Relaxed crystal structures

Sn3O5 (Immm), relaxed in r2SCAN+rVV10:
{"group": "Immm", "cell": {"a": 3.226, "b": 5.326, "c": 11.419}, "sites": [["Sn", "2a", 0, 0, 0], ["Sn", "4i", 0, 0, 0.326], ["O", "2c", 0.5, 0.5, 0], ["O", "8l", 0, 0.2442, 0.1643]]}

Sn3O5 (P21/c), relaxed in r2SCAN+rVV10:
{"group": "P2_1/c", "cell": {"a": 16.077, "b": 4.78, "c": 5.735, "beta": 88.92}, "sites": [["Sn", "4e", 0.0822, -0.0003, 0.1523], ["Sn", "4e", 0.2463, 0.0012, 0.4579], ["Sn", "4e", 0.4125, 0.0028, 0.7755], ["O", "4e", 0.0323, 0.6929, 0.3642], ["O", "4e", 0.1319, 0.3065, 0.94], ["O", "4e", 0.197, 0.6934, 0.6695], ["O", "4e", 0.2965, 0.3018, 0.2412], ["O", "4e", 0.3632, 0.6827, 0.9755]]}

Sn3O5 (Pmn21), relaxed in r2SCAN+rVV10:
{"group": "Pmn2_1", "cell": {"a": 3.219, "b": 14.502, "c": 4.755}, "sites": [["Sn", "2a", 0, 0.0813, 0.0002], ["Sn", "2a", 0.5, 0.2439, 0.5], ["Sn", "2a", 0, 0.4108, 0.0045], ["O", "2a", 0.5, 0.0171, 0.1909], ["O", "2a", 0.5, 0.1459, 0.8098], ["O", "2a", 0, 0.1797, 0.3091], ["O", "2a", 0, 0.3106, 0.6873], ["O", "2a", 0.5, 0.3433, 0.1922]]}

Sn3O5 (P2/m), relaxed in r2SCAN+rVV10:
{"group": "P2/m", "cell": {"a": 10.653, "b": 3.214, "c": 13.5, "beta": 108.01}, "sites": [["Sn", "2m", 0.1641, 0, 0.9184], ["Sn", "2m", 0.5046, 0, 0.2515], ["Sn", "2m", 0.1686, 0, 0.4205], ["Sn", "2n", 0.1703, 0.5, 0.1697], ["Sn", "1e", 0.5, 0.5, 0], ["Sn", "1h", 0.5, 0.5, 0.5], ["Sn", "2n", 0.8359, 0.5, 0.3328], ["O", "2m", 0.3708, 0, 0.9695], ["O", "2m", 0.707, 0, 0.3008], ["O", "2m", 0.3019, 0, 0.2011], ["O", "2m", 0.3713, 0, 0.4688], ["O", "2m", 0.9652, 0, 0.365], ["O", "2n", 0.1702, 0.5, 0.3244], ["O", "2n", 0.5028, 0.5, 0.1536], ["O", "2n", 0.5032, 0.5, 0.3481], ["O", "2n", 0.8369, 0.5, 0.1812], ["O", "2n", 0.8342, 0.5, 0.4839]]}

Sn3O5 (P21/c), relaxed in r2SCAN+rVV10:
{"group": "P2_1/c", "cell": {"a": 32.126, "b": 4.767, "c": 5.737, "beta": 89}, "sites": [["Sn", "4e", 0.0412, 0, 0.1524], ["Sn", "4e", 0.1235, 0.0001, 0.4572], ["Sn", "4e", 0.2058, -0.0001, 0.7621], ["Sn", "4e", 0.288, 0.001, 0.0678], ["Sn", "4e", 0.3713, 0.0039, 0.3858], ["Sn", "4e", 0.458, -0.0063, 0.8346], ["O", "4e", 0.0161, 0.6935, 0.3647], ["O", "4e", 0.0984, 0.6935, 0.6695], ["O", "4e", 0.1808, 0.6935, 0.9743], ["O", "4e", 0.2632, 0.6939, 0.2797], ["O", "4e", 0.3466, 0.6834, 0.5861], ["O", "4e", 0.0662, 0.3065, 0.9401], ["O", "4e", 0.1485, 0.3066, 0.245], ["O", "4e", 0.2308, 0.306, 0.5495], ["O", "4e", 0.3132, 0.3015, 0.851], ["O", "4e", 0.5184, 0.6841, 0.3664]]}

Sn3O5 (P21/c), relaxed in r2SCAN+rVV10:
{"group": "P2_1/c", "cell": {"a": 15.909, "b": 4.77, "c": 5.737, "beta": 93.92}, "sites": [["Sn", "4e", 0.0819, -0.0005, 0.1823], ["Sn", "4e", 0.2456, 0.0034, 0.8795], ["Sn", "4e", 0.4117, 0.0052, 0.2523], ["O", "4e", 0.0261, 0.7294, 0.3982], ["O", "4e", 0.1374, 0.2698, 0.4194], ["O", "4e", 0.1911, 0.7257, 0.6456], ["O", "4e", 0.3019, 0.2615, 0.6558], ["O", "4e", 0.3588, 0.7016, 0.4523]]}

Sn3O5 (Pbca), relaxed in r2SCAN+rVV10:
{"group": "Pbca", "cell": {"a": 32.355, "b": 4.788, "c": 5.726}, "sites": [["Sn", "8c", 0.0408, -0.0004, 0.1568], ["Sn", "8c", 0.1223, 0.0013, 0.4715], ["Sn", "8c", 0.2049, 0.0021, 0.7976], ["O", "8c", 0.0161, 0.6926, 0.3658], ["O", "8c", 0.0655, 0.3066, 0.9474], ["O", "8c", 0.0978, 0.6933, 0.6802], ["O", "8c", 0.1474, 0.3018, 0.2576], ["O", "8c", 0.1803, 0.6829, 0.9953]]}

Sn3O5 (C2/c), relaxed in r2SCAN+rVV10:
{"group": "C2/c", "cell": {"a": 33.282, "b": 4.794, "c": 5.73, "beta": 98.2}, "sites": [["Sn", "8f", 0.2901, 0.2493, 0.19], ["Sn", "8f", 0.37, 0.2521, 0.5712], ["Sn", "8f", 0.4511, 0.2493, 0.9637], ["O", "8f", 0.2657, 0.9427, 0.3789], ["O", "8f", 0.3143, 0.5562, 0.0004], ["O", "8f", 0.346, 0.9429, 0.7598], ["O", "8f", 0.3948, 0.5527, 0.3785], ["O", "8f", 0.4268, 0.9301, 0.1394]]}

Sn3O5 (P21/c), relaxed in r2SCAN+rVV10:
{"group": "P2_1/c", "cell": {"a": 32.158, "b": 4.779, "c": 5.735, "beta": 88.93}, "sites": [["Sn", "2a", 0, 0, 0], ["Sn", "2b", 0.5, 0, 0], ["Sn", "4e", 0.0821, 0.0001, 0.3047], ["Sn", "4e", 0.1643, -0.0002, 0.6094], ["Sn", "4e", 0.2464, 0.0011, 0.915], ["Sn", "4e", 0.3294, 0.0031, 0.2328], ["Sn", "4e", 0.583, 0.0037, 0.3189], ["O", "4e", 0.0249, 0.307, 0.788], ["O", "4e", 0.1071, 0.3071, 0.0927], ["O", "4e", 0.1892, 0.3064, 0.397], ["O", "4e", 0.2715, 0.3017, 0.6983], ["O", "4e", 0.0572, 0.693, 0.5167], ["O", "4e", 0.1394, 0.693, 0.8214], ["O", "4e", 0.2217, 0.6935, 0.1267], ["O", "4e", 0.3048, 0.6827, 0.4327], ["O", "4e", 0.5246, 0.3027, 0.7846], ["O", "4e", 0.5586, 0.6816, 0.5179]]}
